Relaxed surfaces of Al3Si (Pm-3m)

Miller indices refer to the conventional cell with roughly a = 4.0 Å. A slab's termination, or an adsorbate's site, needn't be the most stable one. Unless it was free, the lattice is the bulk crystal's, which may come from another functional.

A (111) slab with Cl added as an adsorbate (36 Al, 1 Cl and 12 Si atoms), relaxed in RPBE with the first 24 atoms held:
49
Lattice="8.5218 4.9201 0 0 9.8402 0 0 0 20.8781" pbc="T T F"
Al 1.433 0.827 5.659
Al 2.841 3.265 5.659
Al 1.408 5.747 5.659
Al 4.274 5.747 5.659
Al 7.089 5.747 5.659
Al 0 8.186 5.659
Al 5.681 8.186 5.659
Al 4.248 10.667 5.659
Al 7.114 10.667 5.659
Si 0 3.28 5.835
Si 5.681 3.28 5.835
Si 2.841 8.2 5.835
Al 0 1.632 8.041
Si 2.841 1.64 8.044
Al 1.427 4.104 8.041
Al 4.254 4.104 8.041
Al 7.109 4.104 8.041
Si 0 6.56 8.044
Al 2.841 6.552 8.041
Si 5.681 6.56 8.044
Al 1.413 9.024 8.041
Al 4.268 9.024 8.041
Al 7.094 9.024 8.041
Al 5.681 11.472 8.041
Al 1.424 2.457 10.324
Al 4.257 2.458 10.323
Al 0.011 4.925 10.339
Si 2.84 4.942 10.265
Al 5.67 4.925 10.339
Si 8.503 4.909 10.265
Al 1.41 7.387 10.339
Al 4.27 7.387 10.339
Al 7.103 7.368 10.339
Al 2.84 9.845 10.324
Si 5.7 9.829 10.265
Al 7.1 12.288 10.339
Si 5.707 3.295 12.54
Si 2.84 8.17 12.541
Si 8.495 8.215 12.541
Al 1.324 0.764 12.669
Al 2.841 3.39 12.665
Al 4.356 10.605 12.665
Al 7.074 5.718 12.784
Al 1.427 5.774 12.784
Al 4.255 5.775 12.785
Al 5.714 8.189 12.784
Al 7.129 10.638 12.785
Al 8.489 13.108 12.784
Cl 2.831 1.634 14.647

A (111) slab with Cl added as an adsorbate (36 Al, 1 Cl and 12 Si atoms), relaxed in RPBE with the first 24 atoms held:
49
Lattice="8.5218 4.9201 0 0 9.8402 0 0 0 20.8781" pbc="T T F"
Al 1.433 0.827 5.659
Al 2.841 3.265 5.659
Al 1.408 5.747 5.659
Al 4.274 5.747 5.659
Al 7.089 5.747 5.659
Al 0 8.186 5.659
Al 5.681 8.186 5.659
Al 4.248 10.667 5.659
Al 7.114 10.667 5.659
Si 0 3.28 5.835
Si 5.681 3.28 5.835
Si 2.841 8.2 5.835
Al 0 1.632 8.041
Si 2.841 1.64 8.044
Al 1.427 4.104 8.041
Al 4.254 4.104 8.041
Al 7.109 4.104 8.041
Si 0 6.56 8.044
Al 2.841 6.552 8.041
Si 5.681 6.56 8.044
Al 1.413 9.024 8.041
Al 4.268 9.024 8.041
Al 7.094 9.024 8.041
Al 5.681 11.472 8.041
Si 8.513 4.925 10.241
Al 1.414 2.479 10.327
Al 4.255 2.478 10.342
Si 2.825 4.909 10.295
Al 1.414 7.373 10.313
Al 4.262 7.38 10.302
Al 2.843 9.849 10.313
Al 8.504 9.837 10.342
Si 5.683 9.86 10.295
Al 7.082 12.297 10.327
Al 5.723 4.926 10.359
Al 7.117 7.341 10.359
Si 2.781 8.235 12.514
Si 5.652 3.353 12.576
Si 8.444 8.189 12.576
Al 1.295 0.846 12.662
Al 4.195 5.762 12.677
Al 5.629 8.246 12.677
Al 8.436 13.216 12.662
Al 2.778 3.322 12.752
Al 1.355 5.776 12.763
Al 4.197 10.699 12.763
Al 7.034 10.694 12.752
Al 7.028 5.783 13.392
Cl 6.955 5.825 15.569

A (111) slab with Cl added as an adsorbate (36 Al, 1 Cl and 12 Si atoms), relaxed in RPBE with the first 24 atoms held:
49
Lattice="8.5218 4.9201 0 0 9.8402 0 0 0 20.8781" pbc="T T F"
Al 1.433 0.827 5.659
Al 2.841 3.265 5.659
Al 1.408 5.747 5.659
Al 4.274 5.747 5.659
Al 7.089 5.747 5.659
Al 0 8.186 5.659
Al 5.681 8.186 5.659
Al 4.248 10.667 5.659
Al 7.114 10.667 5.659
Si 0 3.28 5.835
Si 5.681 3.28 5.835
Si 2.841 8.2 5.835
Al 0 1.632 8.041
Si 2.841 1.64 8.044
Al 1.427 4.104 8.041
Al 4.254 4.104 8.041
Al 7.109 4.104 8.041
Si 0 6.56 8.044
Al 2.841 6.552 8.041
Si 5.681 6.56 8.044
Al 1.413 9.024 8.041
Al 4.268 9.024 8.041
Al 7.094 9.024 8.041
Al 5.681 11.472 8.041
Si 0.008 0.005 10.324
Al 1.417 2.45 10.328
Al 4.27 2.466 10.324
Al 0.01 4.922 10.328
Si 2.832 4.925 10.324
Al 5.681 4.909 10.324
Al 1.424 7.37 10.328
Al 4.268 7.388 10.328
Al 7.095 7.388 10.328
Al 2.83 9.842 10.328
Si 5.681 9.831 10.324
Al 7.092 12.306 10.324
Si 0 3.28 12.533
Si 2.841 8.2 12.533
Al 2.836 3.3 12.725
Al 4.241 5.734 12.725
Al 7.121 5.734 12.725
Al 0.005 8.221 12.725
Al 4.276 10.646 12.725
Al 7.086 10.646 12.725
Al 1.421 0.82 12.758
Al 1.42 5.74 12.758
Al 5.681 8.2 12.758
Si 5.681 3.28 13.074
Cl 5.681 3.28 15.26

A (111) slab (21 Al and 7 Si atoms), relaxed in r2SCAN:
28
Lattice="5.5756 0 0 2.7878 4.8286 0 0 0 27.5774" pbc="T T F"
Al 4.187 2.417 6.954
Al 6.964 2.417 6.954
Al 5.576 4.823 6.954
Si 0 0 7.119
Al 1.405 0.811 9.271
Al 4.17 0.811 9.271
Al 2.788 3.206 9.271
Si 5.576 3.219 9.33
Al 5.576 1.603 11.524
Al 4.176 4.027 11.524
Al 6.975 4.027 11.524
Si 2.788 1.61 11.55
Si 0 0 13.789
Al 2.788 0 13.789
Al 1.394 2.414 13.789
Al 4.182 2.414 13.789
Si 5.576 3.219 16.027
Al 1.389 0.802 16.053
Al 4.187 0.802 16.053
Al 2.788 3.225 16.053
Si 2.788 1.61 18.248
Al 5.576 1.623 18.306
Al 4.193 4.017 18.306
Al 6.958 4.017 18.306
Si 0 0 20.458
Al 2.788 0.006 20.623
Al 1.399 2.411 20.623
Al 4.177 2.411 20.623

A (110) slab (36 Al and 12 Si atoms), relaxed in r2SCAN:
48
Lattice="6.8287 0 0 2.2762 6.4381 0 0 0 30.6468" pbc="T T F"
Si 0.129 0.091 7.219
Al 2.279 1.612 7.3
Al 4.624 0.636 8.181
Al 2.141 4.147 8.181
Al 6.782 2.464 8.406
Al 4.583 5.573 8.406
Al 4.413 3.12 9.446
Al 0.007 0.005 9.84
Si 6.847 4.841 9.773
Si 2.229 1.576 9.927
Al 4.529 0.822 11.08
Al 6.764 2.429 11.139
Al 2.285 3.996 11.08
Al 4.544 5.567 11.139
Al 6.863 4.853 12.511
Si 0.018 0.013 12.615
Al 2.274 1.608 12.578
Si 4.567 3.23 12.551
Al 4.571 0.817 13.915
Al 6.842 2.44 13.938
Al 2.294 4.038 13.915
Al 4.581 5.637 13.938
Al 0.033 0.023 15.323
Si 2.313 1.635 15.323
Al 4.561 3.225 15.323
Si 6.857 4.848 15.323
Al 4.571 0.817 16.731
Al 6.842 2.44 16.709
Al 2.294 4.038 16.731
Al 4.581 5.637 16.709
Si 0.018 0.013 18.032
Al 2.274 1.608 18.069
Si 4.567 3.23 18.096
Al 6.863 4.853 18.136
Al 6.764 2.429 19.508
Al 4.544 5.567 19.508
Al 4.529 0.822 19.566
Al 2.285 3.996 19.566
Si 2.229 1.576 20.72
Al 0.007 0.005 20.806
Si 6.847 4.841 20.874
Al 4.413 3.12 21.201
Al 6.782 2.464 22.24
Al 4.583 5.573 22.24
Al 4.624 0.636 22.465
Al 2.141 4.147 22.465
Al 2.279 1.612 23.347
Si 0.129 0.091 23.428

A (100) slab (12 Al and 4 Si atoms), relaxed in r2SCAN with the first 8 atoms held:
16
Lattice="3.9425 0 0 0 3.9425 0 0 0 27.7189" pbc="T T F"
Al 1.971 0 10.903
Al 0 1.971 10.903
Si 0 0 12.874
Al 1.971 1.971 12.874
Al 1.971 0 14.845
Al 0 1.971 14.845
Si 0 0 16.816
Al 1.971 1.971 16.816
Al 1.971 0 6.964
Al 0 1.971 6.964
Al 1.971 1.971 8.941
Si 0 0 9
Al 1.971 0 18.761
Al 0 1.971 18.761
Si 0 0 20.628
Al 1.971 1.971 20.807

A (211) slab (42 Al and 14 Si atoms), relaxed in r2SCAN:
56
Lattice="5.5756 0 0 0 13.6574 0 0 0 25.1867" pbc="T T F"
Al 1.404 0.135 7.095
Al 4.171 0.135 7.095
Al 2.788 2.406 7.77
Al 2.788 9.046 7.842
Si 0 2.279 7.947
Si 0 9.257 7.936
Al 1.369 4.63 8.511
Al 4.206 4.63 8.511
Al 1.416 11.403 8.484
Al 4.16 11.403 8.484
Al 0 6.926 9.139
Si 2.788 6.832 9.324
Si 2.788 0.079 9.516
Al 0 13.627 9.481
Al 1.398 2.315 10.213
Al 4.177 2.315 10.213
Al 1.389 9.188 10.223
Al 4.187 9.188 10.223
Al 2.788 4.585 10.922
Si 0 4.605 10.967
Al 2.788 11.434 11.004
Si 0 11.401 11.079
Al 1.392 6.857 11.687
Al 4.184 6.857 11.687
Al 1.394 0.005 11.862
Al 4.181 0.005 11.862
Al 0 2.276 12.593
Si 2.788 2.276 12.593
Al 0 9.105 12.593
Si 2.788 9.105 12.593
Al 1.394 4.548 13.325
Al 4.181 4.548 13.325
Al 1.392 11.353 13.5
Al 4.184 11.353 13.5
Si 0 6.809 14.107
Al 2.788 6.776 14.183
Si 0 13.605 14.219
Al 2.788 13.625 14.265
Al 1.398 2.238 14.973
Al 4.177 2.238 14.973
Al 1.389 9.021 14.964
Al 4.187 9.021 14.964
Si 2.788 4.474 15.671
Al 0 4.583 15.706
Si 2.788 11.378 15.863
Al 0 11.283 16.048
Al 1.416 6.806 16.703
Al 4.16 6.806 16.703
Al 1.369 13.58 16.676
Al 4.206 13.58 16.676
Si 0 2.273 17.239
Si 0 8.953 17.251
Al 2.788 9.164 17.345
Al 2.788 2.147 17.416
Al 1.404 4.417 18.092
Al 4.171 4.417 18.092
